Relaxed surfaces of CaNdMgTaO6 (Pc)

Miller indices refer to the conventional cell with roughly a = 5.5 Å, b = 5.6 Å, c = 9.6 Å, beta = 124.9°. A slab's termination, or an adsorbate's site, needn't be the most stable one. Unless it was free, the lattice is the bulk crystal's, which may come from another functional.

A (010) slab (4 Ca, 4 Mg, 4 Nd, 24 O and 4 Ta atoms), relaxed in r2SCAN:
40
Lattice="5.4847 0 0 -0.0302 7.8341 0 0 0 27.2242" pbc="T T F"
O 1.05 1.4 7.885
O 3.714 2.271 8.452
Nd 2.641 0.328 9.155
Ta 5.436 2.087 9.185
O 0.418 3.964 9.207
O 4.912 7.771 9.541
Mg 0.019 5.856 9.669
Ca 2.677 3.763 9.811
O 1.82 6.194 10.324
O 1.484 1.685 10.56
O 4.333 2.286 11.093
O 4.254 5.401 11.073
Ca 5.403 0.234 11.875
O 2.113 3.981 12.073
Ta 2.638 5.906 12.132
Mg 2.642 1.983 12.261
O 3.099 7.805 12.32
Nd 5.3 3.866 12.503
O 1.015 6.268 13.189
O 0.988 1.604 13.466
O 3.715 5.521 13.758
O 3.772 2.351 14.035
Nd 2.543 7.783 14.721
O 0.371 3.888 14.904
Mg 5.369 5.9 14.963
Ta 5.395 1.989 15.092
O 4.87 0.064 15.151
Ca 2.646 4.151 15.349
O 1.575 6.203 16.131
O 1.527 1.484 16.151
O 4.212 5.602 16.664
O 4.578 2.277 16.9
Ca 5.404 7.68 17.413
Mg 2.776 1.939 17.555
O 2.184 3.854 17.683
O 3.176 0.047 18.017
Ta 2.679 6.004 18.04
Nd 5.368 4.245 18.069
O 0.957 6.188 18.772
O 3.777 5.317 19.339

A (10-1) slab (4 Ca, 4 Mg, 4 Nd, 24 O and 4 Ta atoms), relaxed in r2SCAN with the first 16 atoms held:
40
Lattice="5.6538 0 0 0 7.8341 0 0 0 26.043" pbc="T T F"
O 1.23 3.868 11.127
Ta 1.382 1.949 11.644
Mg 1.398 5.875 11.638
Nd 3.934 7.817 11.573
Ca 4.519 3.924 11.71
O 1.576 0.047 12.158
O 3.025 2.366 12.724
O 3.126 5.514 12.798
O 0.29 2.339 13.245
O 0.237 5.479 13.319
O 4.424 7.795 13.869
Nd 1.72 3.91 14.316
Mg 4.256 1.968 14.381
Ta 4.271 5.877 14.386
Ca 1.135 0.018 14.452
O 4.078 3.975 14.9
O 0.673 2.041 7.99
O 0.478 5.785 8.037
O 4.055 7.718 8.299
Ca 1.648 0.07 8.587
Mg 4.558 1.853 8.823
Nd 1.619 3.834 8.816
O 4.003 4.026 8.774
Ta 4.459 5.956 8.927
O 2.696 6.188 9.973
O 2.607 1.645 10.081
O 5.363 1.625 10.649
O 5.307 6.141 10.588
O 2.471 1.652 15.4
O 2.58 6.23 15.355
O 5.458 6.205 15.96
O 5.483 1.656 16.07
Ta 1.606 1.891 17.032
O 1.243 3.823 16.974
Mg 1.71 5.922 17.12
Ca 4.42 3.967 17.191
Nd 4.434 7.736 17.48
O 1.156 0.125 17.772
O 3.255 2.004 17.978
O 3.465 5.819 18.028

A (111) slab (8 Ca, 8 Mg, 8 Nd, 48 O and 8 Ta atoms), relaxed in r2SCAN with the first 32 atoms held:
80
Lattice="7.877 0 0 -0.2602 11.0915 0 0 0 26.2236" pbc="T T F"
O 1.033 4.834 11.201
Nd 0.99 2.237 11.519
Ca 4.854 2.171 11.619
Mg 3.08 4.83 11.722
Ta 6.982 4.844 11.696
O 0.925 9.826 11.702
Mg 2.928 10.391 11.707
Ta 6.896 10.359 11.727
Nd 1.3 7.481 11.821
O 4.964 10.911 11.759
Ca 5.124 7.442 11.893
O 5.082 4.839 12.243
O 7.227 6.534 12.722
O 7.621 0.807 12.903
O 2.744 3.12 12.86
O 3.361 8.692 12.885
O 7.407 3.776 13.345
O 2.586 6.065 13.321
O 6.564 9.277 13.348
O 2.949 0.359 13.481
O 5.091 2.048 13.981
Nd 4.788 10.542 14.3
Ca 0.775 10.475 14.4
Mg 7.138 2.043 14.503
Ta 3.163 2.057 14.477
O 4.983 7.039 14.483
Ta 3.077 7.572 14.507
Mg 6.986 7.604 14.488
O 1.145 8.124 14.54
Nd 5.358 4.694 14.601
Ca 1.305 4.655 14.674
O 1.263 2.052 15.023
O 2.823 0.326 7.934
O 6.841 3.941 7.906
O 2.789 5.782 8.008
O 6.926 9.468 8.009
O 4.874 7.449 8.485
Nd 5.05 4.862 8.705
O 5.06 1.623 8.83
Ca 0.837 4.831 8.791
Mg 7.013 2.243 8.917
Nd 5.14 10.298 8.93
Ta 3.083 1.792 9.013
O 1.26 2.516 9.027
Ta 3.039 7.358 9.036
Mg 6.855 7.754 9.011
Ca 0.943 10.109 8.977
O 1.043 7.561 9.278
O 3.128 9.227 9.752
O 3.608 3.567 10.005
O 7.443 0.417 10.098
O 6.601 5.948 10.078
O 6.362 8.849 10.611
O 2.857 0.96 10.66
O 6.768 3.159 10.711
O 3.32 6.552 10.691
O 3.399 3.756 15.442
O 6.904 0.312 15.505
O 7.391 5.936 15.565
O 3.552 9.128 15.611
O 3.555 0.958 16.114
O 2.763 6.469 16.132
O 6.597 3.299 16.195
O 6.784 8.724 16.54
O 1.019 10.403 17.01
O 1.084 4.301 17.17
Mg 3.239 4.649 17.249
Ta 7.141 5.05 17.186
Nd 1.132 7.852 17.215
Mg 3.118 10.231 17.233
Ta 6.862 10.609 17.177
O 5.189 5.322 17.251
Ca 4.777 7.702 17.323
Nd 1.55 2.007 17.392
Ca 5.181 1.973 17.544
O 5.046 10.566 17.692
O 7.426 1.077 18.229
O 2.929 8.54 18.229
O 3.357 2.94 18.26
O 7.555 6.414 18.365

A (11-3) slab (8 Ca, 8 Mg, 8 Nd, 48 O and 8 Ta atoms), relaxed in r2SCAN with the first 32 atoms held:
80
Lattice="7.877 0 0 0.2182 11.1222 0 0 0 26.8974" pbc="T T F"
O 5.224 9.037 11.527
Nd 4.83 0.457 11.883
Ca 0.817 0.557 11.949
Ta 7.003 3.415 12.048
Mg 3.188 8.987 12.047
O 1.054 2.92 12.06
Mg 3.101 3.441 12.062
O 5.103 3.962 12.051
Ta 7.156 9.007 12.079
Nd 5.379 6.321 12.184
Ca 1.326 6.393 12.222
O 1.185 8.985 12.612
O 7.428 5.069 13.108
O 3.429 7.227 13.125
O 6.824 10.633 13.152
O 3.584 1.847 13.306
O 6.665 7.828 13.592
O 3.622 10.174 13.74
O 6.789 2.428 13.751
O 2.765 4.587 13.767
O 1.187 0.709 14.3
Nd 1.011 3.251 14.656
Ca 4.875 3.351 14.722
Mg 7.028 0.659 14.82
O 5.112 5.714 14.833
Ta 3.184 6.209 14.821
Mg 7.159 6.236 14.835
O 1.284 6.756 14.823
Ta 3.119 0.679 14.852
Nd 1.56 9.115 14.957
Ca 5.384 9.188 14.995
O 5.025 0.657 15.385
O 3.282 7.561 7.916
O 2.742 10.296 8.141
O 3.274 4.49 8.34
O 6.936 8.096 8.35
O 1.111 6.09 8.935
Nd 1.143 8.618 8.878
Ca 4.962 8.828 8.926
O 1.025 1.268 9.189
Ta 3.104 6.238 9.186
O 4.883 0.254 9.276
Ta 2.878 0.509 9.343
Mg 7.035 6.377 9.367
Mg 6.941 0.567 9.485
Nd 1.41 3.667 9.504
Ca 4.931 3.773 9.658
O 5.031 6.171 9.777
O 7.141 4.342 10.25
O 3.34 2.265 10.282
O 2.662 7.744 10.495
O 7.727 10.132 10.502
O 2.68 4.99 10.908
O 6.598 1.753 11.006
O 2.916 10.741 10.966
O 7.373 7.312 11.103
O 2.86 2.374 15.785
O 3.606 7.913 15.856
O 7.468 10.026 15.898
O 7.527 4.664 16.004
O 2.773 10.648 16.387
O 7.516 1.893 16.46
O 3.045 5.328 16.622
O 6.903 7.387 16.584
O 5.222 3.525 17.166
Nd 5.309 5.874 17.253
Ca 0.963 6.06 17.357
Mg 3.348 9.095 17.416
Mg 3.205 3.258 17.524
Ta 7.344 9.144 17.536
O 1.326 8.443 17.607
O 5.341 9.351 17.723
Ta 7.292 3.45 17.775
Nd 5.374 0.881 17.864
O 1.303 3.547 17.987
Ca 1.261 1.016 18.059
O 3.4 1.519 18.498
O 6.994 5.205 18.582
O 7.656 10.564 18.654
O 6.875 2.185 19.055

A (011) slab (6 Ca, 6 Mg, 6 Nd, 36 O and 6 Ta atoms), relaxed in r2SCAN with the first 22 atoms held:
60
Lattice="5.4847 0 0 -0.0302 9.6612 0 0 0 29.249" pbc="T T F"
Mg 5.418 4.22 12.345
Mg 2.661 9.033 12.32
O 1.613 5.226 13.051
Ca -0.003 7.284 13.257
O 0.46 2.491 13.374
O 3.849 0.679 13.507
O 3.188 7.511 13.637
O 1.005 9.425 13.554
Ca 2.755 2.78 13.709
O 4.283 4.904 13.933
Ta 5.438 1.06 14.645
Ta 2.681 5.854 14.594
O 1.092 6.814 15.314
Nd 2.603 8.942 15.513
O 2.171 4.208 15.594
O 4.37 2.327 15.727
O 1.556 1.388 15.755
O 4.898 9.253 15.892
Nd 5.36 4.47 16.009
O 3.763 6.481 16.168
Mg 2.691 2.68 16.904
Mg 5.418 7.529 16.929
Mg 0.102 0.856 8.206
O 1.382 2.195 8.42
Ca 0.042 4.124 8.827
O 0.537 8.827 8.777
O 3.342 4.096 9.117
O 0.992 6.045 9.098
O 3.757 7.051 9.133
O 4.078 1.355 9.217
Ca 2.71 8.963 9.431
Ta 2.62 2.556 9.931
Ta 5.419 7.351 9.957
O 1.119 3.532 10.759
Nd 2.64 5.668 10.814
O 2.104 0.908 11.015
O 1.543 7.762 11.189
O 4.366 8.702 11.214
Nd 5.302 1.125 11.428
O 4.913 5.953 11.363
O 3.786 3.056 11.571
O 1.64 8.393 17.647
Ca 0.015 0.981 17.764
O 0.384 5.762 18.021
Ca 2.628 6.077 18.013
O 3.197 1.124 18.168
O 0.982 3.068 18.272
O 3.787 3.989 18.26
O 4.311 8.212 18.512
Ta 2.675 9.146 19.147
Ta 5.404 4.356 19.411
O 1.108 0.408 19.796
Nd 2.64 2.452 20.053
O 2.124 7.478 20.239
O 1.639 4.507 20.471
O 4.623 5.908 20.528
Nd 5.349 8.144 20.488
O 3.696 0.073 20.706
O 4.687 3.129 20.657
Mg 2.795 5.867 20.974

A (001) slab (8 Ca, 8 Mg, 8 Nd, 48 O and 8 Ta atoms), relaxed in r2SCAN with the first 32 atoms held:
80
Lattice="5.6538 0 0 0 10.9694 0 0 0 31.2809" pbc="T T F"
O 0.237 1.085 13.28
O 3.126 1.605 13.317
O 0.237 6.569 13.28
O 3.126 7.09 13.317
Ta 4.271 0.016 13.674
Mg 1.398 2.764 13.682
Ta 4.271 5.501 13.674
Mg 1.398 8.248 13.682
O 5.364 3.898 14.057
O 2.629 4.419 14.087
O 5.364 9.383 14.057
O 2.629 9.904 14.087
O 4.424 0.526 15.594
Nd 3.934 2.821 15.624
Ca 1.135 5.427 15.648
O 4.424 6.011 15.594
Nd 3.934 8.306 15.624
Ca 1.135 10.912 15.648
O 1.576 2.237 15.687
O 1.576 7.721 15.687
O 5.417 3.812 17.197
O 2.528 4.332 17.234
O 5.417 9.296 17.197
O 2.528 9.817 17.234
Mg 4.256 0.006 17.599
Ta 1.382 2.743 17.591
Mg 4.256 5.491 17.599
Ta 1.382 8.228 17.591
O 0.29 1.141 17.974
O 3.025 1.661 18.004
O 0.29 6.626 17.974
O 3.025 7.146 18.004
O 4.511 0.484 7.68
O 1.645 2.303 7.794
Nd 4.003 2.503 8.013
Ca 1.038 0.063 8.058
O 5.591 9.259 9.204
O 5.367 3.913 9.331
O 2.592 4.402 9.451
O 2.482 9.859 9.463
Ta 1.374 2.959 9.612
Mg 4.262 10.764 9.607
Mg 4.277 5.556 9.9
O 0.302 1.224 9.994
Ta 1.405 8.335 9.988
O 3.069 1.719 10.051
O 2.935 7.108 10.236
O 0.227 6.751 10.266
Nd 1.766 0.303 11.632
O 1.247 3.202 11.622
Ca 4.547 2.648 11.689
Nd 1.695 5.519 11.714
O 1.2 8.905 11.744
O 4.089 10.497 11.737
O 4.089 4.952 11.793
Ca 4.473 8.185 11.756
Nd 1.666 0.052 19.537
O 1.238 3.289 19.477
O 1.22 8.723 19.537
O 4.126 10.326 19.54
Ca 4.506 2.721 19.584
O 4.099 5.02 19.647
Nd 1.732 5.605 19.625
Ca 4.555 7.931 19.619
O 0.149 1.134 21.048
O 3.042 1.468 21.037
O 0.23 6.57 21.208
O 3.147 7.042 21.261
Ta 4.272 10.905 21.294
Mg 1.455 2.73 21.383
Ta 4.27 5.257 21.649
Mg 1.343 8.357 21.666
O 5.483 3.852 21.872
O 2.548 4.391 21.856
O 2.733 9.895 21.92
O 5.341 9.471 22.002
Ca 1.173 5.675 23.209
Nd 3.835 8.112 23.269
O 4.479 5.926 23.469
O 1.695 7.734 23.601
